Relaxed surfaces of BaSrIr (P21/m)

Miller indices refer to the conventional cell with roughly a = 6.0 Å, b = 4.6 Å, c = 9.0 Å, beta = 102.6°. A slab's termination, or an adsorbate's site, needn't be the most stable one. Unless it was free, the lattice is the bulk crystal's, which may come from another functional.

A (001) slab (4 Ba, 4 Ir and 4 Sr atoms), relaxed in r2SCAN+rVV10:
12
Lattice="4.5738 0 0 0 5.9548 0 0 0 30.2619" pbc="T T F"
Ba 3.43 5.45 7.951
Sr 1.143 2.397 9.481
Ir 1.143 5.524 10.552
Ir 3.43 0.346 10.863
Sr 3.43 3.544 12.102
Ba 1.143 0.477 13.574
Ba 3.43 3.4 16.688
Sr 1.143 0.332 18.16
Ir 1.143 3.531 19.399
Ir 3.43 4.307 19.71
Sr 3.43 1.48 20.781
Ba 1.143 4.382 22.311

A (10-4) slab (10 Ba, 10 Ir and 10 Sr atoms), relaxed in r2SCAN+rVV10:
30
Lattice="4.5738 0 0 0 23.4501 0 0 0 29.6188" pbc="T T F"
Ba 1.143 5.577 7.985
Sr 3.43 8.998 9.011
Ba 1.143 23.377 10.184
Sr 3.43 3.182 10.54
Ir 3.43 6.364 10.478
Ir 1.143 7.144 10.469
Ba 1.143 17.78 12.414
Ir 3.43 0.928 12.584
Ir 1.143 1.763 12.614
Sr 1.143 5.122 12.696
Sr 3.43 21.019 12.664
Ba 3.43 8.446 12.817
Ba 1.143 12.423 14.495
Sr 1.143 23.009 14.653
Ir 3.43 18.879 14.807
Ir 1.143 19.714 14.812
Sr 3.43 15.584 14.966
Ba 3.43 2.72 15.124
Ba 1.143 6.697 16.802
Sr 3.43 10.02 16.923
Ir 3.43 13.379 17.005
Ir 1.143 14.215 17.035
Sr 1.143 17.574 16.955
Ba 3.43 20.812 17.205
Ir 3.43 7.998 19.149
Ir 1.143 8.778 19.141
Sr 1.143 11.96 19.078
Ba 3.43 15.216 19.435
Sr 1.143 6.144 20.608
Ba 3.43 9.566 21.634

A (100) slab (6 Ba, 6 Ir and 6 Sr atoms), relaxed in r2SCAN+rVV10:
18
Lattice="4.5738 0 0 0 9.0309 0 0 0 31.456" pbc="T T F"
Sr 3.43 7.533 7.8
Ba 3.43 2.42 8.569
Ir 1.143 0.015 9.662
Ir 3.43 8.984 10.434
Ba 1.143 6.325 10.993
Sr 1.143 1.951 11.935
Sr 3.43 8.597 13.644
Ba 3.43 4.028 14.652
Ir 1.143 1.436 15.323
Ir 3.43 1.305 16.133
Ba 1.143 7.744 16.804
Sr 1.143 3.175 17.812
Sr 3.43 0.789 19.521
Ba 3.43 5.447 20.463
Ir 1.143 2.787 21.022
Ir 3.43 2.726 21.794
Ba 1.143 0.32 22.887
Sr 1.143 4.239 23.656

A (10-1) slab (6 Ba, 6 Ir and 6 Sr atoms), relaxed in r2SCAN+rVV10:
18
Lattice="4.5738 0 0 0 9.6055 0 0 0 32.163" pbc="T T F"
Sr 3.43 7.846 8.178
Ba 1.143 4.593 9.739
Ir 1.143 7.458 10.489
Ir 3.43 6.905 11.037
Ba 3.43 0.434 11.336
Sr 3.43 4.584 13.292
Sr 1.143 7.496 13.483
Ba 1.143 2.03 15.331
Ir 1.143 5.092 15.811
Ir 3.43 4.506 16.352
Ba 3.43 7.569 16.832
Sr 3.43 2.103 18.68
Sr 1.143 5.014 18.871
Ba 1.143 9.164 20.827
Ir 1.143 2.693 21.126
Ir 3.43 2.14 21.674
Ba 3.43 5.005 22.424
Sr 1.143 1.753 23.985

A (102) slab (10 Ba, 10 Ir and 10 Sr atoms), relaxed in r2SCAN+rVV10:
30
Lattice="4.5738 0 0 0 16.5196 0 0 0 33.7982" pbc="T T F"
Ba 3.43 0.379 8.059
Sr 3.43 13.754 10.362
Ir 1.143 16.183 10.472
Sr 1.143 2.675 10.604
Ir 3.43 0.189 11.042
Ba 3.43 6.141 11.044
Ir 1.143 4.778 13.256
Ba 1.143 15.358 13.393
Sr 3.43 2.274 13.501
Ir 3.43 5.272 13.938
Sr 1.143 7.707 13.935
Ba 3.43 11.095 14.205
Ba 1.143 3.928 16.293
Ir 1.143 9.822 16.576
Sr 3.43 7.358 16.785
Sr 1.143 12.811 17.013
Ir 3.43 10.347 17.222
Ba 3.43 16.241 17.505
Ba 1.143 9.074 19.593
Sr 3.43 12.462 19.863
Ir 1.143 14.897 19.86
Sr 1.143 1.375 20.297
Ba 3.43 4.81 20.405
Ir 3.43 15.391 20.543
Ir 1.143 3.46 22.756
Ba 1.143 14.028 22.754
Sr 3.43 0.974 23.194
Ir 3.43 3.986 23.327
Sr 1.143 6.415 23.436
Ba 1.143 3.27 25.739

A (10-2) slab (8 Ba, 8 Ir and 8 Sr atoms), relaxed in r2SCAN+rVV10:
24
Lattice="4.5738 0 0 0 13.1869 0 0 0 32.8848" pbc="T T F"
Sr 3.43 5.86 8.494
Ba 1.143 2.282 8.718
Ir 1.143 4.623 10.495
Ir 3.43 3.892 10.776
Sr 3.43 0.922 11.953
Ba 3.43 6.654 12.268
Ba 1.143 10.917 12.616
Sr 1.143 3.496 13.264
Ir 1.143 0.233 14.358
Ir 3.43 12.641 14.609
Sr 3.43 9.557 15.775
Ba 3.43 2.069 16.313
Ba 1.143 6.415 16.572
Sr 1.143 12.113 17.11
Ir 1.143 9.029 18.276
Ir 3.43 8.251 18.527
Sr 3.43 4.988 19.621
Ba 3.43 10.753 20.269
Ba 1.143 1.829 20.617
Sr 1.143 7.561 20.932
Ir 1.143 4.592 22.109
Ir 3.43 3.861 22.39
Ba 3.43 6.202 24.166
Sr 1.143 2.624 24.391

A (20-1) slab (10 Ba, 10 Ir and 10 Sr atoms), relaxed in r2SCAN+rVV10:
30
Lattice="4.5738 0 0 0 17.6688 0 0 0 32.6977" pbc="T T F"
Sr 3.43 8.307 7.897
Ba 3.43 11.511 10.091
Ir 1.143 8.828 10.19
Ba 1.143 5.86 10.411
Ir 3.43 8.479 10.891
Sr 3.43 16.452 10.885
Ba 3.43 2.149 12.988
Sr 1.143 9.776 13.031
Ir 1.143 17.174 13.171
Ba 1.143 14.179 13.475
Sr 3.43 6.932 13.749
Ir 3.43 16.838 13.865
Sr 1.143 0.534 15.975
Ir 1.143 8.121 15.997
Ba 3.43 10.799 16.28
Ba 1.143 5.052 16.418
Ir 3.43 7.729 16.701
Sr 3.43 15.317 16.723
Ir 1.143 16.682 18.833
Sr 1.143 8.919 18.949
Ba 3.43 1.671 19.223
Ir 3.43 16.345 19.527
Sr 3.43 6.074 19.667
Ba 1.143 13.701 19.71
Ir 1.143 7.372 21.807
Sr 1.143 17.068 21.813
Ba 3.43 9.991 22.286
Ir 3.43 7.022 22.508
Ba 1.143 4.34 22.606
Sr 1.143 7.543 24.801
